Relaxed structures: Pm-3m LaB6(111) on Pnma ZrPtGe(101)

4 cells of LaB6(111) on 3 of ZrPtGe(101), with [1-21] along [10-1]; the film is strained by +1.7% and +0.2% in the plane and −0.6% along its normal. The learned potential PET-MAD placed the film on the substrate, for up to three pairs of terminations. DFT then relaxed up to 6 Å on each side of the interface, with the rest of the substrate held and the rest of the film rigid, and the same atoms of each slab alone.

The interface (120 B, 36 Ge, 20 La, 36 Pt and 36 Zr atoms), relaxed in r2SCAN+rVV10:
248
Lattice="0 10.1801 0 -11.9323 0 0 0 0 40.32" pbc="T T F"
Ge -10.936 1.181 7.242
Ge -6.958 1.181 7.242
Ge -2.981 1.181 7.242
Zr -8.951 9.307 7.611
Zr -4.973 9.307 7.611
Zr -0.996 9.307 7.611
Zr -10.941 3.979 7.829
Zr -6.963 3.979 7.829
Zr -2.986 3.979 7.829
Pt -8.952 5.95 8.213
Pt -4.975 5.95 8.213
Pt -0.997 5.95 8.213
Ge -10.939 7.454 8.162
Ge -6.962 7.454 8.162
Ge -2.984 7.454 8.162
Pt -8.947 1.738 8.761
Pt -4.97 1.738 8.761
Pt -0.992 1.738 8.761
Pt -10.935 9.88 9.559
Pt -6.957 9.88 9.559
Pt -2.98 9.88 9.559
Ge -8.95 4.033 9.833
Ge -4.972 4.033 9.833
Ge -0.995 4.033 9.833
Pt -10.936 5.609 10.25
Pt -6.959 5.609 10.25
Pt -2.982 5.609 10.25
Zr -8.952 7.771 10.551
Zr -4.975 7.771 10.551
Zr -0.997 7.771 10.551
Zr -10.939 2.451 10.887
Zr -6.961 2.451 10.887
Zr -2.984 2.451 10.887
Ge -8.949 0.36 10.995
Ge -4.971 0.36 10.995
Ge -0.994 0.36 10.995
Ge -10.938 6.939 12.349
Ge -6.96 6.939 12.349
Ge -2.983 6.939 12.349
Zr -8.949 4.846 12.46
Zr -4.972 4.846 12.46
Zr -0.994 4.846 12.46
Zr -10.938 9.698 12.733
Zr -6.96 9.698 12.733
Zr -2.983 9.698 12.733
Pt -8.949 1.738 13.145
Pt -4.972 1.738 13.145
Pt -0.994 1.738 13.145
Ge -10.938 3.256 13.571
Ge -6.96 3.256 13.571
Ge -2.983 3.256 13.571
Pt -8.949 7.573 13.793
Pt -4.972 7.573 13.793
Pt -0.994 7.573 13.793
Pt -10.938 5.564 14.6
Pt -6.96 5.564 14.6
Pt -2.983 5.564 14.6
Ge -8.949 9.88 14.822
Ge -4.972 9.88 14.822
Ge -0.994 9.88 14.822
Pt -10.938 1.219 15.248
Pt -6.96 1.219 15.248
Pt -2.983 1.219 15.248
Zr -8.949 3.439 15.659
Zr -4.972 3.439 15.659
Zr -0.994 3.439 15.659
Zr -10.938 8.291 15.933
Zr -6.96 8.291 15.933
Zr -2.983 8.291 15.933
Ge -8.949 6.197 16.044
Ge -4.972 6.197 16.044
Ge -0.994 6.197 16.044
Ge -10.866 2.545 17.371
Ge -6.964 2.546 17.41
Ge -3.016 2.537 17.379
Zr -8.891 0.419 17.529
Zr -5.037 0.42 17.496
Zr -0.946 0.44 17.515
Zr -3.006 5.336 17.749
Zr -10.948 5.343 17.811
Zr -6.971 5.33 17.844
Pt -5.05 7.598 18.107
Pt -0.991 7.59 18.13
Pt -8.994 7.498 18.237
Pt -0.957 3.296 18.607
Ge -3.031 9.02 18.57
Ge -10.91 8.99 18.717
Pt -8.924 3.319 18.8
Pt -4.987 3.306 18.769
Ge -7.043 8.955 18.762
Pt -3.022 1.073 19.555
Pt -10.744 1.157 19.626
Pt -6.834 1.061 19.721
Ge -9.007 5.555 19.947
Ge -5.074 5.745 19.913
Ge -0.975 5.657 19.917
Pt -3.046 7.034 20.149
Ge -0.95 1.78 20.651
Zr -2.89 3.84 20.684
Zr -1.111 9.092 20.696
Pt -10.977 7.079 20.808
Pt -7.443 7.287 20.756
Zr -5.017 9.049 20.771
Ge -8.68 2.009 20.922
Zr -11.018 3.868 20.932
Ge -4.842 1.863 20.983
Zr -6.667 4.117 21.238
Zr -9.315 9.451 21.292
B -11.42 8.457 22.58
B -7.239 8.492 22.611
B -4.419 3.32 22.657
B -8.671 3.357 22.704
B -6.414 6.935 22.661
B -0.376 6.968 22.712
B -9.496 1.811 22.873
B -3.452 1.905 22.891
B -2.684 3.349 22.934
B -5.564 8.371 22.93
B -1.221 8.397 22.906
B -10.318 3.244 23.042
La -3.485 6.342 23.159
La -9.37 6.179 23.297
La -6.546 1.087 23.353
La -0.379 1.168 23.407
B -5.621 3.966 23.631
B -6.471 5.549 23.621
B -9.397 0.434 23.742
B -3.432 0.458 23.689
B -11.564 4.017 23.732
B -7.396 3.995 23.662
B -1.41 4.069 23.712
B -0.449 5.57 23.662
B -10.252 9.057 23.652
B -8.472 9.08 23.664
B -4.306 9.11 23.69
B -2.49 9.13 23.7
B -6.47 3.496 25.111
B -7.335 5.03 25.106
B -5.56 5.03 25.063
B -1.374 5.086 25.132
B -9.397 8.555 25.128
B -3.43 8.618 25.148
B -10.301 10.066 25.139
B -4.319 10.138 25.135
B -0.511 3.553 25.178
B -11.543 5.067 25.15
B -8.506 10.065 25.152
B -2.548 10.131 25.153
La -6.435 7.891 25.529
La -9.409 2.793 25.585
La -3.486 2.833 25.599
La -0.443 7.909 25.58
B -4.354 5.707 26.048
B -11.503 0.601 26.095
B -7.319 0.587 26.101
B -5.545 0.608 26.084
B -1.347 0.621 26.097
B -6.446 2.139 26.089
B -0.475 2.16 26.114
B -10.307 5.693 26.088
B -8.532 5.687 26.082
B -2.583 5.728 26.07
B -9.41 7.208 26.09
B -3.466 7.241 26.086
B -6.429 0.091 27.523
B -0.466 0.096 27.53
B -11.506 1.618 27.532
B -7.327 1.615 27.527
B -5.548 1.624 27.52
B -1.354 1.618 27.536
B -9.417 5.176 27.52
B -3.466 5.182 27.501
B -10.302 6.708 27.525
B -8.525 6.699 27.526
B -4.358 6.709 27.511
B -2.575 6.712 27.518
La -6.437 4.495 28.005
La -0.471 4.495 28.005
La -9.42 9.585 28.005
La -3.454 9.585 28.005
B -10.286 2.279 28.466
B -8.552 2.283 28.467
B -4.32 2.279 28.466
B -2.586 2.283 28.467
B -9.42 3.816 28.478
B -3.454 3.816 28.478
B -11.535 7.373 28.467
B -7.303 7.369 28.466
B -5.569 7.373 28.467
B -1.337 7.369 28.466
B -6.437 8.906 28.478
B -0.471 8.906 28.478
B -9.422 1.776 29.922
B -3.455 1.776 29.922
B -10.308 3.301 29.919
B -8.534 3.302 29.92
B -4.341 3.301 29.919
B -2.568 3.302 29.92
B -6.439 6.866 29.922
B -0.472 6.866 29.922
B -11.517 8.392 29.92
B -7.325 8.391 29.919
B -5.551 8.392 29.92
B -1.358 8.391 29.919
La -6.434 1.105 30.323
La -0.467 1.105 30.323
La -9.417 6.196 30.323
La -3.45 6.196 30.323
B -9.419 0.395 30.888
B -3.453 0.395 30.888
B -11.528 3.979 30.881
B -7.313 3.979 30.883
B -5.562 3.979 30.881
B -1.346 3.979 30.883
B -6.436 5.485 30.888
B -0.47 5.485 30.888
B -10.296 9.069 30.883
B -8.545 9.069 30.881
B -4.329 9.069 30.883
B -2.579 9.069 30.881
B -6.436 3.479 32.364
B -0.469 3.479 32.364
B -11.53 4.975 32.367
B -7.306 4.974 32.367
B -5.564 4.975 32.367
B -1.34 4.974 32.367
B -9.419 8.569 32.364
B -3.453 8.569 32.364
B -10.289 10.064 32.367
B -8.547 10.065 32.367
B -4.323 10.064 32.367
B -2.581 10.065 32.367
La -9.43 2.788 32.671
La -3.464 2.788 32.671
La -6.447 7.879 32.671
La -0.481 7.879 32.671
B -11.589 0.604 33.076
B -7.245 0.605 33.07
B -5.623 0.604 33.076
B -1.279 0.605 33.07
B -6.432 2.003 33.071
B -0.466 2.003 33.071
B -10.228 5.695 33.07
B -8.606 5.694 33.076
B -4.262 5.695 33.07
B -2.64 5.694 33.076
B -9.415 7.093 33.071
B -3.449 7.093 33.071

The strained slab of Pm-3m LaB6(111) alone (120 B and 20 La atoms), relaxed in r2SCAN+rVV10:
140
Lattice="0 10.1801 0 -11.9323 0 0 0 0 24" pbc="T T F"
B -9.423 1.923 6.919
B -3.457 1.923 6.919
B -10.232 3.33 6.912
B -8.613 3.33 6.912
B -4.266 3.33 6.913
B -2.647 3.33 6.912
B -6.439 7.013 6.919
B -0.473 7.013 6.919
B -11.596 8.42 6.912
B -7.249 8.42 6.913
B -5.63 8.42 6.912
B -1.283 8.42 6.913
La -6.441 1.13 7.342
La -0.475 1.13 7.342
La -9.424 6.22 7.342
La -3.458 6.22 7.342
B -9.423 0.461 7.665
B -3.457 0.461 7.665
B -11.53 4.036 7.651
B -7.316 4.036 7.652
B -5.564 4.036 7.651
B -1.35 4.036 7.652
B -6.44 5.551 7.666
B -0.474 5.551 7.665
B -10.299 9.126 7.652
B -8.547 9.126 7.651
B -4.333 9.126 7.652
B -2.581 9.126 7.651
B -6.44 3.512 9.113
B -0.473 3.512 9.113
B -11.52 5.036 9.122
B -7.326 5.036 9.122
B -5.554 5.036 9.122
B -1.36 5.036 9.121
B -9.423 8.602 9.113
B -3.456 8.601 9.113
B -10.309 10.126 9.121
B -8.537 10.126 9.122
B -4.343 10.126 9.121
B -2.571 10.126 9.122
La -9.423 2.813 9.695
La -3.457 2.812 9.695
La -6.441 7.903 9.695
La -0.474 7.903 9.695
B -11.519 0.612 10.083
B -7.328 0.613 10.083
B -5.552 0.612 10.083
B -1.362 0.613 10.083
B -6.44 2.147 10.085
B -0.474 2.147 10.085
B -10.311 5.703 10.083
B -8.536 5.702 10.083
B -4.345 5.703 10.083
B -2.569 5.702 10.083
B -9.423 7.237 10.085
B -3.457 7.237 10.085
B -6.44 0.099 11.524
B -0.474 0.099 11.524
B -11.517 1.626 11.527
B -7.328 1.627 11.528
B -5.551 1.626 11.527
B -1.362 1.627 11.528
B -9.423 5.189 11.524
B -3.457 5.189 11.525
B -10.311 6.717 11.528
B -8.534 6.716 11.527
B -4.345 6.717 11.528
B -2.568 6.716 11.527
La -6.44 4.503 12.014
La -0.474 4.503 12.014
La -9.423 9.593 12.014
La -3.457 9.593 12.014
B -10.289 2.287 12.475
B -8.555 2.29 12.476
B -4.323 2.287 12.475
B -2.588 2.29 12.476
B -9.423 3.824 12.487
B -3.457 3.824 12.487
B -11.538 7.38 12.476
B -7.306 7.377 12.475
B -5.572 7.38 12.476
B -1.34 7.377 12.475
B -6.44 8.914 12.487
B -0.474 8.914 12.487
B -9.425 1.784 13.93
B -3.458 1.784 13.93
B -10.31 3.309 13.927
B -8.537 3.31 13.929
B -4.344 3.309 13.927
B -2.571 3.31 13.929
B -6.441 6.874 13.93
B -0.475 6.874 13.93
B -11.52 8.4 13.929
B -7.327 8.399 13.927
B -5.554 8.4 13.929
B -1.361 8.399 13.927
La -6.436 1.113 14.331
La -0.47 1.113 14.331
La -9.419 6.204 14.331
La -3.453 6.204 14.331
B -9.422 0.403 14.897
B -3.456 0.403 14.897
B -11.531 3.987 14.89
B -7.315 3.986 14.892
B -5.565 3.987 14.89
B -1.349 3.986 14.892
B -6.439 5.493 14.897
B -0.473 5.493 14.897
B -10.299 9.076 14.892
B -8.548 9.077 14.89
B -4.332 9.076 14.892
B -2.582 9.077 14.89
B -6.438 3.487 16.373
B -0.472 3.487 16.373
B -11.533 4.983 16.376
B -7.309 4.982 16.376
B -5.567 4.983 16.376
B -1.343 4.982 16.376
B -9.421 8.577 16.373
B -3.455 8.577 16.373
B -10.292 10.072 16.376
B -8.55 10.073 16.376
B -4.326 10.072 16.376
B -2.584 10.073 16.376
La -9.433 2.796 16.68
La -3.467 2.796 16.68
La -6.45 7.886 16.68
La -0.484 7.886 16.68
B -11.592 0.612 17.085
B -7.248 0.613 17.079
B -5.626 0.612 17.085
B -1.282 0.613 17.079
B -6.435 2.011 17.08
B -0.469 2.011 17.08
B -10.231 5.703 17.079
B -8.609 5.702 17.085
B -4.265 5.703 17.079
B -2.643 5.702 17.085
B -9.418 7.101 17.08
B -3.452 7.101 17.08

The interface (120 B, 36 Ge, 20 La, 36 Pt and 36 Zr atoms), relaxed in r2SCAN+rVV10:
248
Lattice="0 10.1801 0 -11.9323 0 0 0 0 40.32" pbc="T T F"
Pt -8.949 1.915 7.041
Pt -4.972 1.915 7.041
Pt -0.994 1.915 7.041
Ge -8.958 4.351 7.514
Ge -4.981 4.351 7.514
Ge -1.003 4.351 7.514
Pt -10.95 9.597 7.802
Pt -6.973 9.597 7.802
Pt -2.995 9.597 7.802
Pt -10.948 5.531 8.306
Pt -6.971 5.531 8.306
Pt -2.993 5.531 8.306
Zr -8.949 7.68 8.504
Zr -4.972 7.68 8.504
Zr -0.994 7.68 8.504
Zr -10.941 2.593 8.71
Zr -6.964 2.593 8.71
Zr -2.986 2.593 8.71
Ge -8.961 0.338 8.891
Ge -4.984 0.338 8.891
Ge -1.006 0.338 8.891
Ge -10.936 6.931 10.334
Ge -6.959 6.931 10.334
Ge -2.982 6.931 10.334
Zr -8.947 4.834 10.443
Zr -4.97 4.834 10.443
Zr -0.993 4.834 10.443
Zr -10.943 9.683 10.666
Zr -6.966 9.683 10.666
Zr -2.989 9.683 10.666
Pt -8.946 1.718 10.989
Pt -4.969 1.718 10.989
Pt -0.991 1.718 10.989
Ge -10.937 3.208 11.489
Ge -6.959 3.208 11.489
Ge -2.982 3.208 11.489
Pt -8.947 7.588 11.73
Pt -4.969 7.588 11.73
Pt -0.992 7.588 11.73
Pt -10.938 5.564 12.521
Pt -6.96 5.564 12.521
Pt -2.983 5.564 12.521
Ge -8.949 9.88 12.742
Ge -4.972 9.88 12.742
Ge -0.994 9.88 12.742
Pt -10.938 1.219 13.168
Pt -6.96 1.219 13.168
Pt -2.983 1.219 13.168
Zr -8.949 3.439 13.579
Zr -4.972 3.439 13.579
Zr -0.994 3.439 13.579
Zr -10.938 8.291 13.853
Zr -6.96 8.291 13.853
Zr -2.983 8.291 13.853
Ge -8.949 6.197 13.964
Ge -4.972 6.197 13.964
Ge -0.994 6.197 13.964
Ge -10.938 2.56 15.309
Ge -6.96 2.56 15.309
Ge -2.983 2.56 15.309
Zr -8.949 0.467 15.42
Zr -4.972 0.467 15.42
Zr -0.994 0.467 15.42
Zr -10.938 5.319 15.694
Zr -6.96 5.319 15.694
Zr -2.983 5.319 15.694
Pt -8.948 7.549 16.099
Pt -4.972 7.526 16.112
Pt -0.996 7.549 16.099
Ge -10.938 9.066 16.526
Ge -6.962 9.05 16.527
Ge -2.982 9.05 16.527
Pt -8.962 3.185 16.75
Pt -0.981 3.185 16.75
Pt -4.972 3.231 16.758
Pt -6.993 1.181 17.544
Pt -2.95 1.181 17.544
Pt -10.938 1.17 17.576
Ge -8.986 5.529 17.784
Ge -0.957 5.529 17.784
Ge -4.972 5.537 17.89
Pt -6.971 7.016 18.202
Pt -2.973 7.016 18.202
Pt -10.938 7.069 18.198
Zr -4.972 9.136 18.605
Zr -8.955 9.188 18.628
Zr -0.989 9.188 18.628
Zr -7.071 3.848 18.816
Zr -2.872 3.848 18.816
Ge -4.971 1.645 18.916
Zr -10.938 3.868 18.864
Ge -9.016 1.733 19.049
Ge -0.927 1.733 19.048
Ge -10.937 8.353 20.446
Ge -6.981 8.402 20.398
Ge -2.962 8.402 20.399
Zr -8.97 6.339 20.459
Zr -0.973 6.339 20.459
Pt -4.971 3.385 20.579
Zr -6.984 1.083 20.802
Zr -2.958 1.083 20.802
Zr -4.971 6.473 20.764
Zr -10.938 0.877 21.08
Pt -9.008 3.03 21.181
Pt -0.934 3.031 21.181
Ge -10.937 4.746 21.388
Ge -6.942 4.662 21.461
Ge -3.001 4.662 21.461
B -10.937 7.522 22.619
B -8.819 1.121 22.757
B -1.123 1.121 22.757
B -11.835 6.043 22.945
B -10.039 6.043 22.945
B -7.868 2.545 23.035
B -2.074 2.545 23.035
B -7.111 1.036 23.119
B -2.831 1.036 23.119
B -5.835 5.995 23.133
B -4.106 5.995 23.133
B -4.971 7.455 23.066
La -7.807 8.264 23.417
La -2.135 8.264 23.417
La -4.971 3.155 23.586
B -11.818 0.36 23.709
B -10.056 0.36 23.709
B -10.937 8.928 23.682
La -10.937 3.175 23.786
B -5.874 0.276 23.929
B -4.067 0.276 23.929
B -4.971 8.923 23.9
B -7.958 3.87 24.047
B -1.984 3.87 24.047
B -8.859 5.405 24.004
B -7.097 5.38 24.041
B -2.845 5.38 24.04
B -1.082 5.405 24.004
B -11.841 9.442 25.174
B -10.034 9.441 25.174
B -10.937 0.782 25.271
B -4.971 0.779 25.389
B -5.849 9.43 25.384
B -4.093 9.429 25.384
B -8.857 4.373 25.471
B -7.089 4.383 25.472
B -2.853 4.383 25.472
B -1.085 4.372 25.471
B -8.001 5.895 25.458
B -1.941 5.895 25.458
La -7.954 1.465 25.777
La -1.987 1.465 25.777
La -10.937 6.564 25.787
La -4.97 6.579 25.824
B -8.857 8.795 26.257
B -7.079 8.786 26.315
B -2.863 8.785 26.316
B -1.085 8.796 26.256
B -10.937 2.116 26.351
B -4.971 2.154 26.358
B -11.819 3.679 26.393
B -10.055 3.68 26.393
B -5.857 3.693 26.371
B -4.085 3.693 26.371
B -7.975 7.271 26.357
B -1.966 7.271 26.357
B -7.983 9.325 27.741
B -1.96 9.325 27.741
B -11.82 2.653 27.801
B -10.053 2.654 27.8
B -5.858 2.676 27.792
B -4.082 2.677 27.791
B -10.937 4.188 27.809
B -4.971 4.199 27.797
B -8.873 7.811 27.759
B -7.083 7.79 27.768
B -2.858 7.789 27.769
B -1.068 7.812 27.758
La -7.954 4.9 28.262
La -1.988 4.9 28.262
La -10.937 9.99 28.262
La -4.971 9.99 28.262
B -7.954 0.489 28.735
B -1.988 0.489 28.735
B -8.82 2.026 28.723
B -7.086 2.022 28.724
B -2.854 2.026 28.723
B -1.119 2.022 28.724
B -10.937 5.579 28.735
B -4.971 5.579 28.735
B -11.803 7.116 28.723
B -10.069 7.112 28.724
B -5.837 7.116 28.723
B -4.103 7.112 28.724
B -8.841 1.004 30.176
B -7.068 1.003 30.177
B -2.875 1.004 30.176
B -1.102 1.003 30.177
B -7.955 2.529 30.179
B -1.989 2.529 30.179
B -11.825 6.094 30.176
B -10.051 6.093 30.177
B -5.858 6.094 30.176
B -4.085 6.093 30.177
B -10.939 7.619 30.179
B -4.972 7.619 30.179
La -10.934 3.199 30.58
La -4.967 3.199 30.58
La -7.95 8.289 30.58
La -1.984 8.289 30.58
B -11.813 0.326 31.14
B -10.062 0.325 31.138
B -5.846 0.326 31.14
B -4.096 0.325 31.138
B -7.953 3.91 31.145
B -1.987 3.91 31.145
B -8.829 5.416 31.14
B -7.079 5.415 31.138
B -2.863 5.416 31.14
B -1.113 5.415 31.138
B -10.936 8.999 31.145
B -4.97 8.999 31.145
B -10.935 0.825 32.621
B -4.969 0.825 32.621
B -8.823 4.421 32.624
B -7.081 4.42 32.624
B -2.857 4.421 32.624
B -1.115 4.42 32.624
B -7.952 5.915 32.621
B -1.986 5.915 32.621
B -11.806 9.511 32.624
B -10.064 9.51 32.624
B -5.84 9.511 32.624
B -4.098 9.51 32.624
La -7.964 1.516 32.928
La -1.998 1.516 32.928
La -10.947 6.606 32.928
La -4.981 6.606 32.928
B -10.932 2.302 33.328
B -4.966 2.302 33.328
B -11.745 3.699 33.327
B -10.123 3.7 33.333
B -5.779 3.699 33.327
B -4.157 3.7 33.333
B -7.949 7.392 33.328
B -1.983 7.392 33.328
B -8.762 8.789 33.327
B -7.14 8.791 33.333
B -2.796 8.789 33.327
B -1.173 8.791 33.333
